Relaxed surfaces of Hf3Ti2Al3 (P63/mcm)

Miller indices refer to the conventional cell with roughly a = 8.0 Å, c = 5.4 Å. A slab's termination, or an adsorbate's site, needn't be the most stable one. Unless it was free, the lattice is the bulk crystal's, which may come from another functional.

A (10-10) slab (12 Al, 12 Hf and 8 Ti atoms, net moment 2.2 μB), relaxed in r2SCAN with the first 12 atoms held:
32
Lattice="5.4104 0 0 0 7.987 0 0 0 27.1958" pbc="T T F"
Al 1.353 2.378 11.619
Al 4.058 5.609 11.619
Ti 0 0 12.111
Ti 2.705 0 12.111
Hf 4.058 3.048 12.779
Hf 1.353 4.939 12.779
Al 4.058 0.763 14.417
Hf 1.353 2.102 14.417
Hf 4.058 5.885 14.417
Al 1.353 7.224 14.417
Hf 4.058 3.048 16.055
Hf 1.353 4.939 16.055
Al 1.353 3.227 7.42
Al 4.058 4.76 7.42
Hf 4.058 1.807 7.619
Hf 1.353 6.18 7.619
Hf 1.353 0.96 9.117
Hf 4.058 7.027 9.117
Ti 0 3.994 9.692
Ti 2.705 3.994 9.692
Al 4.058 1.614 10.314
Al 1.353 6.373 10.314
Ti 0 0 16.825
Ti 2.705 0 16.825
Al 1.353 2.414 17.136
Al 4.058 5.573 17.136
Al 4.058 1.637 18.65
Al 1.353 6.35 18.65
Ti 0 3.994 18.926
Ti 2.705 3.994 18.926
Hf 1.353 1.017 19.416
Hf 4.058 6.97 19.416

A (0001) slab (12 Al, 12 Hf and 8 Ti atoms, net moment 3.7 μB), relaxed in r2SCAN with the first 16 atoms held:
32
Lattice="7.987 0 0 -3.9935 6.917 0 0 0 24.4683" pbc="T T F"
Ti 3.994 2.306 10.205
Ti 0 4.611 10.205
Al 3.23 0 11.558
Hf 6.095 0 11.558
Hf 0.946 1.638 11.558
Al -1.615 2.797 11.558
Al 2.378 4.119 11.558
Hf -3.048 5.279 11.558
Ti 3.994 2.306 12.91
Ti 0 4.611 12.91
Hf 1.892 0 14.263
Al 4.757 0 14.263
Hf -0.946 1.638 14.263
Al 1.615 2.797 14.263
Al -2.378 4.119 14.263
Hf 3.048 5.279 14.263
Ti 3.994 2.306 7.638
Ti 0 4.611 7.641
Al 4.766 0 8.893
Al 1.61 2.789 8.893
Al -2.383 4.128 8.893
Hf 1.939 0.003 8.965
Hf 7.014 1.678 8.965
Hf 3.027 5.236 8.965
Ti 3.994 2.306 15.719
Ti 0 4.611 15.725
Hf 0.934 1.62 16.748
Hf -3.057 5.298 16.748
Hf 2.123 6.916 16.748
Al -1.632 2.83 16.89
Al 2.359 4.089 16.89
Al -0.727 6.915 16.89

A (10-11) slab (18 Al, 18 Hf and 12 Ti atoms), relaxed in r2SCAN:
48
Lattice="7.987 0 0 3.9935 8.7817 0 0 0 27.897" pbc="T T F"
Hf 11.063 8.435 7.951
Ti 4.281 5.207 8.285
Al 5.769 7.633 8.372
Al 3.309 2.599 8.674
Hf 6.111 2.54 8.827
Al 9.63 6.236 8.866
Ti 8.27 8.638 8.951
Hf 0.946 1.302 9.76
Hf 7.024 5.458 9.789
Ti 3.931 6.866 10.291
Al 6.398 0.438 10.582
Hf 9.861 4.145 10.732
Al 4.733 4.215 10.796
Ti 3.92 1.545 11.082
Al 6.39 7.997 11.076
Hf 8.934 7.063 11.752
Hf 7.038 2.972 11.854
Al 1.608 2.024 12.548
Ti 4.092 8.443 12.594
Al 3.22 5.796 12.797
Hf 6.079 5.879 12.906
Al 5.614 0.845 13.215
Ti 4.044 3.161 13.248
Hf 8.948 4.567 13.942
Hf 7.029 8.768 13.954
Ti 7.939 1.392 14.649
Al 6.369 3.708 14.682
Hf 9.898 7.456 14.991
Al 4.769 7.539 15.099
Al 2.388 2.53 15.349
Ti 3.898 4.893 15.303
Hf 4.945 1.58 16.043
Hf 7.042 6.272 16.145
Ti 8.064 3.008 16.815
Al 9.586 5.338 16.82
Al 7.25 0.338 17.101
Hf 2.121 0.408 17.164
Al 5.585 4.114 17.315
Ti 4.058 6.469 17.605
Hf 3.05 3.251 18.138
Hf 8.952 7.876 18.108
Ti 7.707 4.697 18.947
Al 6.346 7.099 19.03
Hf 5.872 2.012 19.069
Al 8.674 1.954 19.224
Al 10.208 5.701 19.526
Ti 3.708 8.128 19.611
Hf 4.914 4.899 19.945

A (11-22) slab (30 Al, 30 Hf and 20 Ti atoms), relaxed in r2SCAN with the first 22 atoms held:
80
Lattice="9.6471 0 0 0 13.8339 0 0 0 25.3425" pbc="T T F"
Hf 1.27 5.279 11.021
Hf 1.27 8.555 11.021
Al 5.942 6.917 11.123
Al 9.502 0 11.979
Hf 4.527 1.638 12.082
Hf 4.527 12.196 12.082
Al 8.797 4.119 12.457
Al 8.797 9.714 12.457
Hf 8.568 6.917 12.612
Ti 1.245 2.306 12.671
Ti 6.069 4.611 12.671
Hf 3.57 6.917 12.73
Ti 6.069 9.223 12.671
Ti 1.245 11.528 12.671
Al 3.341 4.119 12.885
Al 3.341 9.714 12.885
Hf 7.61 1.638 13.261
Hf 7.61 12.196 13.261
Al 2.636 0 13.363
Al 6.195 6.917 14.219
Hf 1.221 5.279 14.322
Hf 1.221 8.555 14.322
Al 6.546 0 7.606
Hf 1.597 1.666 7.885
Hf 1.597 12.169 7.885
Al 5.881 4.07 8.078
Al 5.881 9.764 8.078
Ti 7.955 2.302 8.153
Ti 3.084 4.555 8.19
Ti 3.084 9.279 8.19
Ti 7.956 11.532 8.153
Hf 5.59 6.917 8.347
Al 0.397 4.111 8.433
Al 0.397 9.723 8.433
Hf 0.556 6.917 8.476
Al 9.237 0 8.882
Hf 4.588 1.627 8.859
Hf 4.588 12.207 8.859
Al 3.146 6.917 9.71
Hf 7.851 5.283 9.862
Hf 7.851 8.551 9.862
Al 2.476 2.814 10.274
Al 2.476 11.02 10.274
Hf 2.241 0 10.391
Ti 9.372 2.284 10.383
Ti 4.54 4.638 10.392
Ti 4.54 9.196 10.392
Ti 9.372 11.549 10.383
Hf 6.836 0 10.469
Al 6.643 2.807 10.611
Al 6.643 11.027 10.611
Al 5.495 2.807 14.731
Al 5.495 11.027 14.731
Hf 5.301 0 14.874
Hf 0.25 0 14.951
Ti 2.766 2.284 14.959
Ti 7.598 4.638 14.951
Ti 7.598 9.196 14.951
Ti 2.766 11.549 14.959
Al 0.014 2.814 15.069
Al 0.014 11.02 15.069
Hf 4.287 5.283 15.48
Hf 4.287 8.551 15.48
Al 8.991 6.917 15.632
Al 2.901 0 16.46
Hf 7.55 1.627 16.484
Hf 7.55 12.207 16.484
Al 2.094 4.111 16.91
Hf 1.934 6.917 16.866
Al 2.094 9.723 16.91
Hf 6.548 6.917 16.995
Ti 4.182 2.302 17.19
Ti 9.053 4.555 17.152
Ti 9.053 9.279 17.152
Ti 4.182 11.532 17.19
Al 6.256 4.07 17.264
Al 6.256 9.764 17.264
Hf 0.893 1.666 17.458
Hf 0.893 12.169 17.458
Al 5.592 0 17.736

A (10-12) slab (30 Al, 30 Hf and 20 Ti atoms), relaxed in r2SCAN:
80
Lattice="7.987 0 0 0 14.8543 0 0 0 27.1155" pbc="T T F"
Al 1.64 5.247 7.684
Al 2.353 12.674 7.684
Ti 7.741 7.171 8.135
Ti 4.24 14.599 8.135
Hf 7.151 4.111 8.275
Hf 4.829 11.538 8.275
Al 4.811 2.497 8.519
Al 7.17 9.924 8.519
Hf 1.955 2.614 8.697
Hf 2.039 10.041 8.697
Ti 4.119 5.088 8.902
Ti 7.862 12.515 8.902
Hf 6.999 0.853 9.188
Hf 4.982 8.28 9.188
Al 2.352 7.263 9.392
Al 1.642 14.691 9.392
Al 6.345 6.069 10.202
Al 5.635 13.496 10.202
Ti 3.948 0.785 10.546
Ti 0.045 8.212 10.546
Hf 0.941 4.993 10.568
Hf 3.052 12.42 10.568
Al 3.249 3.444 11.082
Hf 6.091 3.416 11.061
Hf 5.889 10.843 11.061
Al 0.745 10.872 11.082
Ti 3.885 6.09 11.413
Ti 0.108 13.517 11.413
Hf 0.958 1.866 11.565
Hf 3.036 9.293 11.565
Al 6.372 0.801 12.006
Al 5.608 8.228 12.006
Al 1.593 7.068 12.623
Al 2.401 14.495 12.623
Ti 4.05 1.792 13.146
Hf 7.03 5.993 13.052
Ti 7.931 9.22 13.146
Hf 4.95 13.42 13.052
Hf 1.909 4.434 13.558
Al 4.747 4.434 13.558
Hf 2.085 11.861 13.558
Al 7.234 11.861 13.558
Ti 4.05 7.076 13.969
Ti 7.931 14.503 13.969
Hf 7.03 2.875 14.064
Hf 4.95 10.302 14.064
Al 1.593 1.8 14.492
Al 2.401 9.227 14.492
Al 5.608 0.64 15.11
Al 6.372 8.067 15.11
Hf 0.958 7.002 15.55
Hf 3.036 14.429 15.55
Ti 3.885 2.778 15.703
Ti 0.109 10.205 15.703
Al 3.249 5.424 16.034
Al 0.745 12.851 16.034
Hf 6.091 5.452 16.054
Hf 5.889 12.879 16.054
Hf 0.941 3.875 16.547
Hf 3.052 11.302 16.547
Ti 0.045 0.656 16.569
Ti 3.948 8.083 16.569
Al 6.345 2.799 16.914
Al 5.635 10.226 16.914
Al 2.351 1.605 17.724
Al 1.642 9.032 17.724
Hf 4.982 0.588 17.928
Hf 6.999 8.015 17.928
Ti 4.119 3.78 18.213
Ti 7.862 11.208 18.213
Hf 1.955 6.254 18.418
Hf 2.039 13.681 18.418
Al 4.811 6.372 18.597
Al 7.169 13.799 18.597
Hf 7.151 4.758 18.84
Hf 4.829 12.185 18.84
Ti 7.741 1.697 18.98
Ti 4.24 9.124 18.98
Al 1.64 3.621 19.432
Al 2.353 11.048 19.432

A (11-20) slab (18 Al, 18 Hf and 12 Ti atoms, net moment 2 μB), relaxed in r2SCAN with the first 19 atoms held:
48
Lattice="5.4104 0 0 0 13.8339 0 0 0 26.798" pbc="T T F"
Al 1.353 6.917 11.311
Hf 4.058 1.638 11.494
Hf 4.058 12.196 11.494
Al 1.353 2.797 12.163
Al 1.353 11.036 12.163
Hf 1.353 0 12.439
Hf 4.058 6.917 12.65
Al 4.058 4.119 12.926
Al 4.058 9.714 12.926
Hf 1.353 5.279 13.595
Hf 1.353 8.555 13.595
Al 4.058 0 13.778
Ti 0 2.306 14.541
Ti 2.705 2.306 14.541
Ti 0 11.528 14.541
Ti 2.705 11.528 14.541
Al 1.353 0 15.304
Hf 4.058 5.279 15.487
Hf 4.058 8.555 15.487
Hf 4.058 5.353 7.666
Hf 4.058 8.477 7.663
Al 1.353 4.128 8.124
Al 1.353 9.707 8.123
Hf 1.353 6.918 8.467
Hf 4.058 -0.001 8.924
Al 4.058 2.804 8.88
Al 4.058 11.031 8.872
Hf 1.353 1.616 9.635
Hf 1.353 12.216 9.632
Al 4.058 6.917 9.855
Ti 2.713 4.609 10.488
Ti 5.403 4.609 10.488
Ti 2.716 9.226 10.489
Ti 5.4 9.226 10.489
Al 1.353 4.133 16.079
Al 1.353 9.699 16.077
Hf 4.058 0.009 16.546
Hf 1.353 6.922 16.464
Al 4.058 2.764 16.975
Al 4.058 11.079 16.964
Hf 1.353 1.711 17.457
Hf 1.353 12.121 17.458
Al 4.058 6.928 17.812
Ti 0.08 4.663 18.387
Ti 2.625 4.663 18.387
Ti 0.084 9.198 18.388
Ti 2.622 9.198 18.388
Al 1.353 6.93 19.356

A (11-21) slab (24 Al, 24 Hf and 16 Ti atoms), relaxed in r2SCAN with the first 22 atoms held:
64
Lattice="9.6471 0 0 -0.2719 9.6432 0 0 0 27.663" pbc="T T F"
Ti 6.069 2.935 12.32
Ti 2.762 6.149 12.32
Hf 9.128 7.039 12.277
Hf 6.778 9.322 12.277
Hf 9.351 2.045 12.362
Hf 1.781 9.405 12.362
Hf 2.787 2.867 13.207
Al 4.678 0.799 13.43
Al 0.667 4.699 13.43
Al 4.858 4.997 13.737
Ti 7.586 4.495 13.926
Ti 4.28 7.71 13.926
Al 7.007 7.208 14.115
Al 7.459 1.763 14.422
Al 1.552 7.506 14.422
Hf 9.079 9.338 14.645
Hf 2.787 0.517 15.49
Hf 0.438 2.8 15.49
Ti 9.103 6.056 15.533
Ti 5.797 9.27 15.533
Hf 5.087 2.883 15.575
Hf 2.738 5.166 15.575
Ti 8.049 0.907 7.73
Ti 0.68 8.071 7.73
Al 1.162 1.196 7.799
Al 5.351 1.38 8.075
Al 1.228 5.387 8.075
Hf 3.119 3.209 8.388
Ti 9.288 3.115 9.017
Ti 2.852 9.372 9.017
Hf 6.114 3.986 9.126
Hf 3.812 6.224 9.126
Hf 8.424 6.299 9.236
Hf 6.059 8.599 9.236
Hf 9.129 9.391 9.978
Al 7.254 1.606 10.218
Al 1.401 7.296 10.218
Al 1.788 1.839 10.451
Ti 4.512 1.373 10.704
Ti 1.246 4.549 10.704
Al 4.019 4.134 10.951
Al 8.165 4.378 11.218
Al 4.147 8.285 11.218
Hf 6.068 6.241 11.422
Hf 5.801 5.967 16.405
Al 7.714 3.923 16.615
Al 3.704 7.82 16.615
Al 7.851 8.076 16.874
Ti 7.63 1.181 17.142
Ti 0.965 7.661 17.142
Al 0.697 0.717 17.365
Al 4.882 0.961 17.651
Al 0.823 4.908 17.65
Hf 2.745 2.824 17.811
Hf 5.821 3.611 18.587
Hf 3.447 5.919 18.588
Hf 8.033 6.011 18.703
Hf 5.783 8.199 18.703
Ti 8.914 2.832 18.812
Ti 2.578 8.989 18.811
Hf 8.697 8.944 19.465
Al 6.833 1.132 19.754
Al 0.94 6.858 19.753
Al 1.287 1.324 19.901

A (21-30) slab (24 Al, 24 Hf and 16 Ti atoms), relaxed in r2SCAN:
64
Lattice="5.4104 0 0 0 21.1317 0 0 0 24.4581" pbc="T T F"
Al 4.058 17.589 7.451
Al 4.058 0.597 7.554
Hf 4.058 9.317 7.828
Ti 2.801 3.004 8.045
Ti 5.315 3.004 8.045
Al 1.353 10.598 7.98
Hf 4.058 14.879 8
Hf 4.058 6.1 8.43
Hf 1.353 16.575 8.381
Al 4.058 12.06 8.462
Ti 2.734 19.579 8.837
Ti 5.382 19.579 8.837
Hf 1.353 7.975 8.948
Al 1.353 0.86 8.954
Al 1.353 5.158 9.002
Hf 1.353 13.347 9.022
Al 4.058 3.955 10.228
Hf 4.058 16.961 10.228
Al 4.058 8.179 10.264
Hf 4.058 1.161 10.362
Ti 2.714 10.571 10.403
Ti 5.402 10.571 10.403
Al 1.353 18.122 10.728
Hf 4.058 13.607 10.827
Hf 1.353 2.927 10.918
Ti 2.708 6.069 11.301
Ti 5.408 6.069 11.301
Al 4.058 19.603 11.266
Hf 1.353 15.436 11.406
Hf 1.353 20.848 11.552
Al 1.353 8.485 11.718
Al 1.353 12.662 11.734
Al 4.058 11.488 12.725
Al 4.058 15.666 12.74
Hf 4.058 3.302 12.908
Hf 4.058 8.714 13.053
Al 1.353 4.547 13.192
Ti 0.002 18.082 13.158
Ti 2.703 18.082 13.158
Hf 4.058 0.092 13.541
Hf 1.353 10.543 13.632
Al 4.058 6.028 13.731
Hf 1.353 1.858 14.097
Ti 0.009 13.58 14.055
Ti 2.696 13.58 14.055
Hf 1.353 7.189 14.23
Al 1.353 15.971 14.194
Al 1.353 20.195 14.232
Hf 4.058 10.803 15.436
Al 4.058 2.158 15.504
Hf 4.058 16.175 15.51
Al 4.058 18.993 15.457
Ti 0.028 4.571 15.621
Ti 2.677 4.571 15.621
Al 1.353 12.09 15.996
Hf 1.353 18.051 16.029
Hf 4.058 7.575 16.078
Ti 0.095 0.015 16.414
Ti 2.61 0.015 16.414
Hf 1.353 9.271 16.458
Al 4.058 13.552 16.479
Hf 1.353 14.834 16.631
Al 1.353 2.421 16.905
Al 1.353 6.561 17.007

A (20-21) slab (24 Al, 24 Hf and 16 Ti atoms), relaxed in r2SCAN:
64
Lattice="7.987 0 0 3.9935 12.8428 0 0 0 26.3129" pbc="T T F"
Al 5.514 12.785 7.635
Ti 3.974 0.998 7.966
Al 4.702 6.048 8.141
Hf 1.09 2.715 8.171
Hf 1.86 5.759 8.269
Hf 8.833 8.956 8.363
Ti 4.183 10.301 8.366
Al 9.657 11.721 8.545
Al 6.385 2.085 8.96
Ti 3.89 3.412 9.124
Hf 7.046 4.924 9.427
Al 3.24 7.966 9.497
Hf 6.135 8.071 9.607
Hf 7.042 11.168 9.573
Ti 3.937 12.602 9.764
Al 2.367 1.184 10.102
Al 1.589 4.262 10.513
Ti 3.99 5.593 10.723
Hf 4.981 0.561 10.917
Hf 8.945 7.137 10.915
Hf 9.933 10.247 10.934
Al 4.796 10.293 11.021
Ti 8.011 2.087 11.193
Al 5.588 3.435 11.432
Al 6.388 6.492 11.875
Ti 4.006 7.87 12.19
Hf 7.047 9.395 12.4
Al 11.221 12.53 12.422
Hf 3.039 2.83 12.505
Hf 6.106 12.561 12.495
Ti 7.932 4.343 12.687
Al 2.359 5.721 12.975
Al 9.622 8.788 13.338
Ti 4.048 10.167 13.626
Hf 5.875 1.948 13.818
Hf 8.942 11.679 13.808
Al 0.759 1.979 13.891
Hf 4.934 5.115 13.913
Ti 7.975 6.639 14.123
Al 5.593 8.018 14.438
Al 6.393 11.075 14.881
Ti 3.97 12.422 15.121
Al 7.185 4.216 15.292
Hf 3.006 1.106 15.396
Hf 2.048 4.263 15.379
Hf 3.036 7.373 15.398
Ti 7.991 8.917 15.59
Al 10.391 10.247 15.8
Al 5.62 0.483 16.211
Ti 8.044 1.907 16.55
Hf 4.939 3.342 16.739
Hf 5.846 6.438 16.706
Al 8.741 6.544 16.816
Hf 4.935 9.585 16.886
Ti 8.09 11.098 17.189
Al 5.596 12.424 17.353
Al 2.324 2.789 17.768
Ti 7.797 4.208 17.947
Hf 3.149 5.554 17.95
Hf 10.121 8.751 18.044
Hf 10.891 11.794 18.142
Al 7.279 8.461 18.173
Ti 4.012 0.669 18.347
Al 6.466 1.725 18.678
